Relaxed structures: amorphous SiO2/HfO2 with an oxide layer of 50% Lu and 50% Th

Each slab has the added oxide between SiO2 below and HfO2 above. Learned potentials melted, quenched and relaxed it. DFT then relaxed only its middle, for up to 12 steps.

A slab (Hf24Lu4O110Si24Th4), relaxed in r2SCAN:
166
Lattice="10.5 0 0 0 10.5 0 0 0 29" pbc="T T F"
O 1.498 8.148 5.064
O 4.139 8.991 5.193
O 9.318 9.075 5.166
O 6.758 9.815 5.433
O 3.448 6.298 5.484
Si 2.994 7.885 5.667
Si 0.307 8.926 5.855
O 0.81 10.486 5.958
Si 5.265 9.789 6.12
Si 8.231 9.89 6.092
O 5.073 0.924 6.294
O 8.931 0.849 6.483
O 4.364 3.748 6.524
O 0.397 2.699 6.736
Si 3.603 5.219 6.744
Si 0.012 1.104 6.846
Si 4.455 2.186 7.131
O 2.082 4.79 7.175
O 2.952 1.601 7.329
O 2.825 8.132 7.274
O 10.45 8.149 7.273
O 5.263 8.869 7.497
O 8.076 9.159 7.525
Si 1.056 3.74 7.845
O 4.382 6.175 7.852
O 8.307 6.559 7.944
Si 4.171 7.804 8.133
Si 9.045 8.014 8.103
O 0.596 0.721 8.345
O 5.297 2.321 8.53
O 6.665 4.502 8.645
Si 2.056 1.378 8.663
O 10.365 4.466 8.651
O 1.784 2.933 9.066
Si 7.492 5.8 9.111
Si 5.897 3.389 9.558
O 4.325 8.13 9.739
O 9.364 8.058 9.673
O 2.747 0.606 9.877
O 6.481 6.723 9.96
Si 9.997 4.425 10.227
O 8.594 5.314 10.255
O 7.049 2.737 10.424
O 6.911 9.186 10.398
O 4.676 3.876 10.486
Si 5.798 8.026 10.626
O 8.557 0.723 10.718
O 9.692 2.957 10.774
Si 8.319 2.235 11.24
Si 2.28 0.612 11.43
O 0.364 5.195 11.353
Si 7.887 9.969 11.416
O 3.436 5.869 11.517
Lu 9.508 6.995 11.487
O 0.715 0.197 11.56
Si 4.485 4.735 11.867
Lu 3.114 7.83 11.883
O 0.898 8.032 12.013
O 2.456 2.051 12.149
O 5.304 8.016 12.132
O 9.153 9.145 12.16
O 3.158 10.028 12.194
O 5.957 4.896 12.475
Si 0.256 9.447 12.465
O 7.085 10.318 12.738
O 5.132 1.819 12.774
O 8.03 2.468 12.805
O 8.006 6.729 12.979
O 3.586 3.995 13.102
Si 3.706 2.377 13.189
Lu 1.14 4.407 13.413
Hf 7.382 4.979 13.84
Hf 6.707 1.446 14.037
O 3.053 7.948 14.007
O 0.559 9.748 14.021
O 9.479 4.69 14.184
Lu 3.72 10.039 14.311
Th 7.221 8.514 14.461
O 3.395 1.735 14.621
O 5.67 10.249 14.8
O 1.773 5.795 14.871
O 1.128 3.029 15.021
O 6.639 3.217 15.091
O 6.403 6.247 15.062
O 8.065 0.313 15.196
O 9.286 8.219 15.216
Si 2.463 7.18 15.309
Si 0.088 9.099 15.469
O 2.652 10.221 16.03
O 1.264 8.092 16.055
Th 10.145 4.135 16.332
O 3.68 7.356 16.406
O 10.279 10.379 16.448
Hf 2.33 1.742 16.459
Si 8.831 0.665 16.571
O 8.964 2.255 16.665
O 6.751 8.313 16.786
Hf 5.646 6.612 16.935
O 3.978 2.19 17.493
O 7.208 5.308 17.543
O 1.147 2.99 17.598
Th 6.036 3.212 17.572
O 4.564 5.071 17.844
Hf 2.679 9.095 17.843
O 8.011 0.171 17.931
O 1.988 0.585 18.122
O 0.363 5.372 18.096
O 4.376 9.908 18.34
O 0.746 8.96 18.708
Hf 7.182 8.709 18.782
O 5.72 7.273 18.948
O 7.817 3.266 19.007
O 2.804 7.33 19.048
O 8.557 7.263 19.22
O 5.84 1.804 19.371
Hf 3.919 1.003 19.451
Hf 0.896 3.532 19.51
Hf 7.795 5.3 19.539
O 9.983 2.015 19.632
Hf 4.143 5.944 19.646
Th 0.497 6.979 19.602
Hf 0.745 0.358 19.733
Hf 7.924 1.26 19.785
O 2.236 2.16 20.008
O 6.527 9.955 20.142
O 9.68 4.808 20.246
O 2.42 4.896 20.153
O 5.939 4.857 20.193
O 9.374 10.103 20.231
O 2.577 10.013 20.272
O 0.788 0.806 21.831
O 4.273 0.798 21.826
O 7.793 0.8 21.831
O 0.789 6.055 21.826
O 4.289 6.051 21.829
O 7.771 6.054 21.831
O 0.783 3.532 22.028
O 4.282 3.522 22.012
O 7.778 3.528 22.018
O 0.788 8.778 22.018
O 4.286 8.774 22.02
O 7.79 8.778 22.028
Hf 2.536 4.645 22.309
Hf 6.028 4.647 22.313
Hf 9.53 4.643 22.311
Hf 2.537 9.896 22.311
Hf 6.036 9.889 22.31
Hf 9.54 9.897 22.317
Hf 0.784 2.059 23.415
Hf 4.28 2.058 23.407
Hf 7.781 2.061 23.409
Hf 0.788 7.311 23.409
Hf 4.285 7.307 23.413
Hf 7.784 7.307 23.415
O 2.532 0.767 23.787
O 6.03 0.767 23.773
O 9.538 0.769 23.788
O 2.537 3.21 23.837
O 6.028 3.208 23.837
O 9.526 3.208 23.837
O 2.537 6.018 23.781
O 6.03 6.015 23.791
O 9.533 6.018 23.777
O 2.535 8.46 23.839
O 6.035 8.457 23.84
O 9.54 8.457 23.84

A slab (Hf24Lu4O110Si24Th4), relaxed in r2SCAN:
166
Lattice="10.5 0 0 0 10.5 0 0 0 30" pbc="T T F"
O 9.98 6.447 5.445
O 8.835 9.25 5.465
O 1.002 4.284 5.791
O 8.344 1.584 5.872
Si 9.176 7.733 6.083
O 4.013 0.08 6.246
O 3.7 4.014 6.208
O 8.813 4.104 6.186
O 5.351 8.254 6.239
O 2.123 1.965 6.312
Si 10.143 5.045 6.285
O 7.734 7.048 6.275
Si 8.335 0.041 6.394
O 6.27 3.27 6.457
Si 2.203 3.553 6.617
Si 7.845 2.907 6.707
O 1.362 9.98 6.67
O 6.756 10.362 6.734
O 5.545 5.747 6.827
Si 2.582 0.539 6.899
Si 5.262 9.753 6.863
Si 5.084 4.227 7.025
Si 6.294 7.138 6.956
O 10.095 8.07 7.38
O 9.394 0.018 7.649
Si 0.196 9.522 7.735
O 10.331 5.324 7.888
O 1.98 3.914 8.205
O 7.871 2.614 8.322
O 4.989 9.603 8.45
O 2.798 0.661 8.498
O 6.611 7.559 8.504
O 4.756 4.007 8.594
Si 0.583 4.335 8.934
O 10.26 2.956 9.107
O 0.914 9.46 9.184
O 4.08 6.343 9.345
Si 6.041 8.782 9.417
Si 8.806 2.497 9.616
O 3.079 8.7 9.636
Si 2.297 10.093 9.694
Si 4.614 4.912 9.881
O 7.189 9.765 9.905
O 9.048 1.043 10.215
O 0.978 5.153 10.277
Si 3.812 7.548 10.392
O 6.063 5.118 10.574
O 8.204 3.496 10.741
O 5.287 8.159 10.746
O 3.47 4.397 10.938
Si 8.235 10.368 10.973
Si 2.206 5.356 11.316
O 2.223 10.497 11.273
Si 6.991 4.203 11.529
O 2.843 6.857 11.508
O 9.156 9.259 11.619
O 7.409 0.668 12.143
O 5.936 3.158 12.164
O 7.675 5.093 12.683
O 1.602 4.988 12.757
Si 2.404 9.954 12.854
O 3.856 9.334 13.131
Lu 9.681 8.745 13.533
O 1.312 8.854 13.456
Si 7.88 0.908 13.671
Si 5.763 2.732 13.716
O 9.804 6.375 13.714
O 2.027 0.779 13.778
O 9.502 0.795 13.825
O 7.571 7.508 13.847
Si 8.134 6.001 13.911
O 4.657 1.662 14.014
Si 0.551 5.296 13.978
O 7.317 2.348 14.201
O 10.261 3.926 14.208
Hf 0.607 2.132 14.324
Lu 5.493 8.568 14.261
O 7.11 10.263 14.518
O 5.509 4.089 14.619
O 2.377 3.172 15.011
O 4.11 7.054 15.048
Lu 3.59 4.946 15.082
O 1.54 5.931 15.087
O 7.887 5.367 15.406
O 9.852 8.847 15.716
O 4.554 9.896 15.845
Th 3.365 1.347 15.952
Th 2.28 8.022 15.956
O 0.478 1.634 16.129
O 6.778 8.478 16.275
Hf 6.417 0.007 16.496
O 5.661 1.973 16.523
Hf 6.479 3.916 16.55
O 1.794 9.979 16.768
O 8.339 0.656 16.925
Hf 10.3 10.429 16.94
O 4.657 4.81 16.991
Th 8.41 7.331 16.978
O 0.573 6.76 17.475
O 7.018 5.453 17.854
O 3.606 7.779 17.979
O 3.267 1.766 18.331
O 7.377 2.997 18.276
O 9.568 8.933 18.263
Hf 5.041 6.294 18.467
O 6.437 10.438 18.57
O 6.613 7.655 18.691
O 10.103 1.188 18.775
Hf 8.021 1.144 18.907
O 1.456 3.829 18.896
Hf 0.941 5.768 19.058
O 3.002 5.853 19.397
O 9.702 4.739 19.574
O 5.32 4.706 19.736
Lu 3.462 3.629 19.846
Hf 3.186 0.671 19.932
Hf 0.027 2.808 19.883
O 1.707 9.646 19.901
Hf 3.063 8.046 19.959
O 4.454 9.641 20.002
Th 7.466 4.509 20.05
Hf 6.427 8.978 20.086
Hf 9.951 8.907 20.199
O 8.282 10.086 20.357
O 8.504 2.396 20.534
O 1.132 7.246 20.5
O 4.957 7.3 20.549
O 4.645 1.943 20.628
O 1.651 1.959 20.647
O 8.611 7.407 20.558
O 3.187 3.339 22.21
O 6.691 3.344 22.212
O 10.188 3.341 22.207
O 3.202 8.593 22.218
O 6.697 8.595 22.222
O 10.193 8.59 22.219
O 3.193 0.817 22.407
O 6.693 0.82 22.414
O 10.193 0.816 22.401
O 3.193 6.07 22.405
O 6.693 6.07 22.412
O 10.193 6.069 22.405
Hf 1.442 1.934 22.692
Hf 4.942 1.935 22.698
Hf 8.444 1.935 22.695
Hf 1.444 7.186 22.7
Hf 4.944 7.187 22.704
Hf 8.444 7.189 22.705
Hf 3.189 4.599 23.791
Hf 6.691 4.6 23.796
Hf 10.191 4.599 23.79
Hf 3.194 9.851 23.799
Hf 6.694 9.853 23.803
Hf 10.195 9.853 23.797
O 1.441 0.503 24.223
O 4.941 0.502 24.228
O 8.448 0.504 24.225
O 1.44 3.31 24.16
O 4.94 3.31 24.166
O 8.442 3.311 24.164
O 1.442 5.749 24.221
O 4.939 5.749 24.227
O 8.444 5.75 24.225
O 1.446 8.561 24.169
O 4.945 8.563 24.174
O 8.445 8.562 24.177

A slab (Hf24Lu4O110Si24Th4), relaxed in r2SCAN:
166
Lattice="10.5 0 0 0 10.5 0 0 0 29" pbc="T T F"
O 6.786 10.088 5.156
O 4.285 0.281 5.349
O 1.712 0.873 5.284
O 9.535 0.22 5.361
O 4.627 8.132 5.415
O 7.779 2.079 5.715
O 3.583 2.873 5.708
O 4.343 5.45 5.663
O 2.183 6.984 5.731
Si 5.308 9.598 5.767
Si 8.001 0.454 5.894
Si 3.167 1.306 5.917
O 9.868 6.897 6.04
Si 0.483 0.132 6.096
Si 3.774 6.914 6.127
O 8.024 4.979 6.307
O 0.832 9.074 6.369
Si 4.42 4.039 6.491
Si 0.841 7.464 6.518
Si 7.532 3.424 6.639
O 5.934 3.531 6.697
Si 8.569 6.41 6.93
O 7.524 7.674 7.171
O 5.565 9.463 7.364
O 7.997 10.326 7.423
O 0.487 0.898 7.543
O 3.092 1.121 7.522
O 3.866 6.94 7.771
Si 7.041 9.083 7.925
O 8.294 2.97 7.99
O 3.903 4.361 8.005
O 1.005 6.893 8.042
O 9.058 6.115 8.44
Si 1.804 0.98 8.487
Si 3.947 5.738 8.878
Si 10.434 6.474 9.215
Si 8.126 2.19 9.413
O 1.786 2.315 9.393
O 5.444 5.772 9.504
O 6.979 9.136 9.527
O 2.066 10.228 9.454
O 6.795 1.271 9.67
O 9.441 1.438 10.001
O 0.381 5.139 10.051
O 4.635 10.164 10.122
O 3.021 5.962 10.234
O 4.185 3.164 10.33
O 10.177 7.677 10.255
O 7.926 3.496 10.434
Si 6.247 10.345 10.374
Si 2.766 2.59 10.648
Si 3.135 10.304 10.668
Lu 5.794 4.306 10.837
O 3.042 1.218 11.504
Si 0.732 4.648 11.546
O 9.247 9.804 11.509
Si 9.579 0.869 11.553
O 1.778 3.385 11.684
Si 9.658 8.243 11.69
O 2.503 9.276 11.704
Si 3.205 5.966 11.886
O 6.524 10.261 11.925
Si 8.401 3.463 12.035
O 8.296 7.46 12.175
O 0.485 1.056 12.269
O 9.852 4.184 12.272
O 8.55 1.883 12.384
O 4.415 5.003 12.383
O 1.639 5.714 12.365
O 7.153 4.239 12.656
O 3.616 7.307 12.673
O 0.202 7.981 12.87
Si 3.073 8.741 13.089
O 4.281 9.597 13.71
Si 8.064 7.22 13.787
Lu 6.365 9.425 13.812
Th 1.687 1.761 13.948
O 6.465 7.094 13.966
Lu 5.813 4.979 14.264
O 8.948 6.058 14.445
O 2.073 9.027 14.375
O 8.447 8.685 14.548
O 4.292 3.475 14.891
O 7.039 0.535 15.04
O 1.405 3.602 14.956
Th 0.398 7.3 14.996
O 10.164 1.472 15.079
O 2.422 6.382 15.059
O 7.072 3.515 15.318
O 3.482 1.041 15.452
Hf 8.878 0.04 15.824
Hf 2.964 4.705 15.816
Hf 3.412 9.672 15.804
Th 9.362 3.572 16.076
O 5.241 9.081 16.141
Th 5.742 2.042 16.263
O 4.941 5.551 16.268
O 0.115 9.359 16.285
O 0.078 5.525 16.447
O 8.401 1.587 17.18
O 7.972 9.683 17.485
O 2.604 10.097 17.627
O 2.374 4.354 17.711
O 7.784 4.374 17.651
Hf 6.007 5.313 17.928
O 6.779 7.17 17.919
O 2.11 7.294 17.886
Hf 6.121 9.047 17.934
O 5.011 3.398 18.124
O 5.259 0.519 18.241
O 10.228 3.606 18.203
Hf 0.809 9.103 18.182
O 10.147 7.51 18.34
Hf 0.659 5.595 18.367
O 10.258 0.01 19.069
Hf 8.385 0.387 19.179
Hf 3.58 0.14 19.348
Hf 3.45 3.864 19.327
O 4.553 5.704 19.29
O 4.629 8.736 19.291
Hf 8.633 3.905 19.445
Lu 8.387 7.188 19.424
Hf 3.297 7.257 19.49
O 2.781 1.979 19.707
O 9.795 5.515 19.817
O 7.658 2.116 19.9
O 7.205 5.381 19.914
O 2.123 9.075 19.932
O 7.386 9.185 19.857
O 2.096 5.505 19.956
O 3.346 0.291 21.569
O 8.595 0.288 21.567
O 3.346 3.794 21.57
O 8.597 3.79 21.566
O 3.346 7.293 21.569
O 8.595 7.289 21.567
O 0.818 0.292 21.765
O 6.066 0.29 21.762
O 0.817 3.79 21.765
O 6.068 3.789 21.764
O 0.818 7.291 21.764
O 6.067 7.289 21.762
Hf 7.18 2.039 22.049
Hf 7.181 5.54 22.049
Hf 7.18 9.04 22.049
Hf 1.93 2.041 22.053
Hf 1.931 5.543 22.053
Hf 1.932 9.042 22.052
Hf 4.594 0.289 23.154
Hf 9.844 0.288 23.153
Hf 4.595 3.79 23.154
Hf 9.843 3.789 23.153
Hf 4.594 7.289 23.153
Hf 9.843 7.289 23.152
O 3.296 2.043 23.527
O 8.546 2.042 23.524
O 3.296 5.546 23.529
O 8.546 5.541 23.525
O 3.297 9.042 23.528
O 8.546 9.04 23.524
O 0.488 2.039 23.577
O 5.739 2.039 23.575
O 0.487 5.54 23.575
O 5.739 5.538 23.575
O 0.488 9.04 23.577
O 5.74 9.039 23.573

A slab (Hf24Lu4O110Si24Th4), relaxed in r2SCAN:
166
Lattice="10.5 0 0 0 10.5 0 0 0 29" pbc="T T F"
O 10.209 9.089 5.133
O 7.659 10.104 5.123
O 9.969 1.146 5.22
O 5.818 1.536 5.238
O 5.078 9.391 5.198
O 4.571 6.675 5.314
O 2.568 8.235 5.333
O 1.618 2.688 5.483
Si 6.171 0 5.699
O 4.926 4.071 5.685
O 2.42 5.132 5.724
Si 9.177 10.267 5.653
Si 4.148 8.184 5.787
Si 1.2 8.951 5.847
O 7.561 3.459 5.872
O 1.77 10.483 5.859
Si 0.911 1.338 5.989
Si 6.017 2.934 6.077
Si 4.015 5.354 6.102
Si 1.333 4.062 6.318
O 10.188 4.301 6.325
Si 8.727 3.839 6.962
O 0.701 8.116 7.151
O 6.209 0.022 7.329
O 9.097 10.41 7.293
O 4.386 8.223 7.41
O 0.667 1.459 7.589
O 5.759 2.565 7.648
O 4.184 5.686 7.711
O 1.819 3.884 7.84
O 8.077 5.046 7.823
O 8.884 2.545 7.935
Si 9.695 1.157 8.179
Si 5.887 1.155 8.439
Si 4.749 7.035 8.47
O 6.361 6.863 8.68
Si 0.97 7.788 8.686
O 1.312 6.21 8.828
Si 7.149 5.484 9.082
Si 1.665 4.681 9.246
O 2.134 8.759 9.274
O 4.642 0.947 9.476
O 7.144 1.308 9.484
O 6.011 4.46 9.541
O 10.012 0.557 9.598
O 10.225 7.95 9.757
O 4.143 7.279 9.92
O 3.071 4.579 9.972
O 0.65 4.033 10.379
O 8.02 5.732 10.456
Si 3.095 8.363 10.522
Si 4.566 0.579 11.085
Si 7.182 1.481 11.103
O 3.81 9.661 11.146
Si 10.122 0.65 11.177
Th 4.699 4.503 11.264
Si 9.863 8.191 11.317
O 8.249 8.043 11.532
O 8.631 1.039 11.605
O 0.761 1.681 11.646
O 6.107 0.35 11.654
O 6.755 2.923 11.727
O 2.366 7.579 11.689
O 10.45 9.667 11.746
Si 0.888 3.321 11.845
Si 7.53 6.575 11.756
O 5.903 6.699 11.905
O 3.966 1.738 12.022
O 2.27 3.672 12.613
O 10.43 7.284 12.569
O 10.116 3.639 12.839
O 7.899 5.978 13.242
O 4.943 4.192 13.49
Hf 1.683 7.911 13.535
Lu 7.013 3.628 13.746
Lu 5.699 7.886 13.808
O 8.432 1.842 13.887
O 3.545 8.772 13.867
Th 3.611 2.561 14.213
Si 9.715 2.827 14.205
O 7.608 8.895 14.236
Lu 9.147 7.43 14.45
O 5.849 1.975 14.624
O 2.057 6.343 14.596
Hf 7.196 0.374 14.738
O 0.5 2.106 14.846
O 0.441 8.951 14.775
O 8.88 3.909 15.125
O 5.142 6.537 15.222
O 5.405 9.813 15.17
Si 3.818 9.57 15.285
O 2.911 0.411 15.362
Hf 3.402 6.146 15.978
O 8.441 0.532 16.162
O 3.502 4.118 16.175
Th 0.587 0.321 16.29
O 9.248 6.623 16.362
O 3.454 8.392 16.386
Th 8.721 4.304 17.396
O 9.82 2.143 17.76
O 1.788 2.316 17.845
O 7.24 2.55 17.931
O 7.281 5.945 17.941
O 2.484 6.188 17.904
O 9.721 9.698 17.888
Lu 8.543 7.801 18.01
O 7.138 9.514 17.978
O 1.67 9.658 17.955
Hf 3.266 3.601 18.176
Hf 8.32 0.757 18.261
O 4.476 2.137 18.445
Hf 3.244 8.446 18.44
O 10.288 4.574 18.939
O 4.959 7.508 19.023
O 4.255 9.971 19.019
O 4.843 4.505 19.22
O 10.223 7.529 19.314
Hf 0.62 2.348 19.464
Hf 6.011 2.688 19.51
Hf 1.07 6.027 19.482
Hf 6.165 5.965 19.561
Hf 5.995 9.345 19.564
Hf 0.475 9.6 19.589
O 9.719 0.754 19.845
O 6.949 0.776 19.936
O 2.092 4.122 19.931
O 7.335 7.729 20.044
O 2.12 7.864 20.04
O 1.753 0.746 20.082
O 7.32 4.248 20.055
O 0.816 2.495 21.667
O 6.066 2.497 21.671
O 0.821 5.998 21.67
O 6.069 5.995 21.671
O 0.819 9.499 21.67
O 6.069 9.498 21.672
O 3.344 2.497 21.869
O 8.595 2.496 21.867
O 3.348 5.995 21.868
O 8.597 5.996 21.865
O 3.347 9.497 21.868
O 8.596 9.496 21.874
Hf 2.233 0.745 22.153
Hf 7.484 0.746 22.157
Hf 2.234 4.246 22.154
Hf 7.483 4.246 22.154
Hf 2.236 7.746 22.154
Hf 7.485 7.746 22.156
Hf 4.819 2.496 23.259
Hf 10.07 2.495 23.255
Hf 4.821 5.994 23.257
Hf 10.07 5.995 23.255
Hf 4.821 9.496 23.257
Hf 10.073 9.495 23.258
O 0.869 0.747 23.627
O 6.117 0.748 23.629
O 0.866 4.245 23.625
O 6.116 4.245 23.628
O 0.868 7.747 23.626
O 6.118 7.744 23.628
O 3.676 0.746 23.68
O 8.927 0.748 23.682
O 3.674 4.247 23.683
O 8.925 4.246 23.678
O 3.677 7.747 23.679
O 8.927 7.743 23.682

A slab (Hf24Lu4O110Si24Th4), relaxed in r2SCAN:
166
Lattice="10.5 0 0 0 10.5 0 0 0 30" pbc="T T F"
O 7.376 3.233 5.262
O 6.539 0.26 5.67
Si 7.037 1.801 6.048
O 9.09 5.178 6.163
O 6.461 5.6 6.216
Si 7.638 4.477 6.303
O 8.537 1.467 6.575
O 10.352 9.984 6.632
O 4.227 7.091 6.676
O 6.605 8.215 6.735
O 5.668 2.308 6.787
O 0.634 2.072 6.856
O 10.481 7.232 6.891
Si 6.073 9.755 6.887
Si 5.798 6.813 7.045
O 4.453 9.65 7.024
Si 9.944 0.983 7.162
O 2.06 8.692 7.157
O 3.15 3.108 7.253
O 0.946 4.693 7.264
Si 10.15 5.696 7.288
Si 0.469 8.68 7.408
Si 3.575 8.362 7.494
Si 1.544 3.213 7.593
O 7.687 3.846 7.801
Si 4.573 2.698 7.913
O 6.627 10.364 8.303
O 5.784 6.479 8.653
O 9.738 0.863 8.762
O 5.279 3.87 8.828
O 9.519 5.755 8.781
O 4.537 1.378 8.869
O 0.088 8.867 8.99
O 3.736 7.984 9.083
O 1.504 2.949 9.181
Si 6.876 3.673 9.186
Si 5.978 0.838 9.434
O 7.002 2.121 9.617
Si 4.893 7.142 9.825
Si 10.319 10.261 9.794
O 7.627 4.654 10.237
Si 8.903 5.681 10.249
O 1.215 0.465 10.284
Si 1.474 2.069 10.573
O 5.867 8.083 10.71
O 8.296 7.095 10.767
O 5.921 0.208 10.893
O 4.4 5.993 10.876
O 9.349 9.992 11.05
O 10.082 5.305 11.28
O 2.859 2.188 11.397
O 0.255 2.558 11.554
O 1.071 7.588 11.694
Si 7.068 7.594 11.671
O 5.69 3.924 11.996
O 8.167 2.633 12.139
Lu 7.581 0.276 12.189
Si 5.147 5.443 12.197
Si 0.573 6.166 12.254
O 6.423 6.394 12.603
O 1.734 5.101 12.725
Si 9.72 2.426 12.79
O 7.526 8.682 12.765
Si 6.771 3.064 12.872
Th 0.202 9.202 13.076
O 1.977 10.467 13.124
Th 3.642 1.257 13.188
O 6.056 1.66 13.207
O 9.562 0.887 13.299
O 4.216 5.475 13.523
O 10.255 6.676 13.571
O 9.875 3.509 13.971
Si 2.732 4.828 13.959
O 3.249 3.303 14.239
O 7.083 3.904 14.213
O 5.647 9.728 14.745
O 9.115 9.191 14.944
Th 7.16 7.909 15.176
O 1.269 8.343 15.198
O 2.243 5.608 15.304
Lu 5.389 4.333 15.501
O 3.175 10.26 15.533
Hf 8.721 3.84 15.628
O 8.513 6.176 15.563
Lu 0.161 6.455 15.574
O 5.333 6.438 15.861
O 8.656 1.902 15.998
Si 4.792 10.354 15.957
O 4.946 1.456 16.205
Si 1.872 9.476 16.196
Hf 9.192 0.103 16.449
O 0.667 -0.001 16.532
O 10.263 4.469 16.806
O 7.055 4.167 16.899
O 7.652 9.288 17.024
O 4.028 4.243 17.119
Th 3.6 6.411 17.324
O 5.006 9.409 17.279
O 2.469 8.665 17.483
Lu 4.179 2.352 18.017
O 8.821 0.51 18.534
O 2.648 0.78 18.569
O 1.689 5.633 18.62
O 5.569 6.067 18.711
Hf 10.459 4.405 18.83
Hf 7.164 4.688 18.83
O 8.971 5.882 18.849
Hf 7.029 9.82 18.874
O 5.347 0.715 18.989
Hf 3.803 9.578 18.963
O 5.964 3.214 19.421
O 8.689 3.347 19.374
O 0.585 2.591 19.545
O 3.389 7.633 19.585
O 8.07 8.452 19.814
O 5.55 8.733 19.754
Hf 9.191 1.515 20.164
O 3.607 2.591 20.28
Hf 1.998 1.39 20.364
Hf 1.876 6.523 20.438
O 0.384 7.792 20.376
Hf 5.306 6.856 20.494
Hf 9.097 7.012 20.528
O 7.297 0.694 20.735
Hf 5.408 1.816 20.681
O 0.227 5.213 20.809
O 7.139 5.749 20.81
O 0.237 0.375 20.851
O 3.748 5.588 20.933
O 3.627 10.491 20.864
O 1.977 3.544 22.445
O 5.471 3.545 22.444
O 8.974 3.549 22.439
O 1.972 8.795 22.442
O 5.48 8.796 22.44
O 8.971 8.797 22.442
O 1.973 0.82 22.642
O 5.477 0.82 22.635
O 8.975 0.825 22.626
O 1.977 6.07 22.637
O 5.474 6.072 22.633
O 8.974 6.073 22.635
Hf 0.224 4.958 22.925
Hf 3.725 4.955 22.929
Hf 7.223 4.957 22.924
Hf 0.222 10.207 22.926
Hf 3.724 10.208 22.925
Hf 7.227 10.205 22.924
Hf 1.974 2.293 24.029
Hf 5.476 2.29 24.026
Hf 8.974 2.291 24.021
Hf 1.975 7.541 24.025
Hf 5.476 7.541 24.024
Hf 8.973 7.542 24.026
O 7.229 1.14 24.449
O 0.223 3.585 24.396
O 3.724 3.583 24.403
O 7.223 3.582 24.395
O 0.219 8.835 24.397
O 3.725 8.834 24.394
O 7.224 8.834 24.4
O 0.22 1.143 24.452
O 3.726 1.142 24.452
O 0.224 6.393 24.451
O 3.726 6.394 24.453
O 7.223 6.391 24.452
